Relaxed structures: C2/m As2Te3(100) on Fd-3m Ge(100)

2 cells of As2Te3(100) on 5 of Ge(100), with [010] along [011]; the film is strained by −0.2% and −0.5% in the plane and +0.6% along its normal. The learned potential PET-MAD placed the film on the substrate, for up to three pairs of terminations. DFT then relaxed up to 6 Å on each side of the interface, with the rest of the substrate held and the rest of the film rigid, and the same atoms of each slab alone.

The strained slab of C2/m As2Te3(100) alone (32 As and 48 Te atoms), relaxed in r2SCAN+rVV10:
80
Lattice="4.0008 0 0 0 20.004 0 0 0 43.2" pbc="T T F"
Te 3.592 7.003 7.415
Te 3.592 17.007 7.414
As 1.591 8.405 8.596
As 1.591 18.408 8.595
Te 1.593 3.74 8.826
Te 1.593 13.743 8.826
As 3.592 5.39 9.936
As 3.592 15.393 9.935
Te 3.594 0.673 10.216
Te 3.594 10.675 10.217
Te 1.593 7.262 10.957
Te 1.593 17.265 10.955
As 1.593 2.492 11.274
As 1.593 12.494 11.274
Te 3.593 4.162 12.379
Te 3.593 14.164 12.378
As 3.597 9.441 12.537
As 3.597 19.444 12.536
Te 1.597 0.831 13.768
Te 1.597 10.833 13.768
Te 1.593 6.591 14.747
Te 1.593 16.593 14.747
As 3.594 7.946 15.98
As 3.594 17.948 15.98
Te 3.594 3.209 16.152
Te 3.594 13.211 16.152
As 1.595 4.871 17.255
As 1.595 14.873 17.255
Te 1.591 0.086 17.541
Te 1.591 10.088 17.541
Te 3.595 6.734 18.321
Te 3.595 16.736 18.321
As 3.594 1.955 18.6
As 3.594 11.957 18.6
Te 1.594 3.619 19.701
Te 1.594 13.621 19.701
As 1.597 8.886 19.88
As 1.597 18.887 19.88
Te 3.598 0.24 21.113
Te 3.598 10.242 21.113
Te 3.593 6 22.092
Te 3.593 16.002 22.092
As 1.594 7.355 23.325
As 1.594 17.357 23.325
Te 1.593 2.619 23.498
Te 1.593 12.621 23.498
As 3.595 4.28 24.6
As 3.595 14.282 24.6
Te 3.592 9.497 24.886
Te 3.592 19.499 24.886
Te 1.595 6.143 25.666
Te 1.595 16.145 25.666
As 1.593 1.364 25.945
As 1.593 11.366 25.945
Te 3.594 3.028 27.046
Te 3.594 13.03 27.046
As 3.597 8.295 27.225
As 3.597 18.297 27.225
Te 1.597 9.651 28.458
Te 1.597 19.654 28.458
Te 1.593 5.41 29.437
Te 1.593 15.412 29.437
As 3.594 6.764 30.67
As 3.594 16.766 30.67
Te 3.591 2.041 30.821
Te 3.591 12.043 30.821
As 1.594 3.708 31.946
As 1.594 13.711 31.946
Te 1.594 8.953 32.279
Te 1.594 18.956 32.279
Te 3.596 5.539 32.996
Te 3.596 15.541 32.996
As 3.592 0.84 33.284
As 3.592 10.842 33.284
Te 1.595 2.509 34.41
Te 1.595 12.511 34.41
As 1.594 7.822 34.645
As 1.594 17.825 34.645
Te 3.589 9.215 35.837
Te 3.589 19.217 35.837
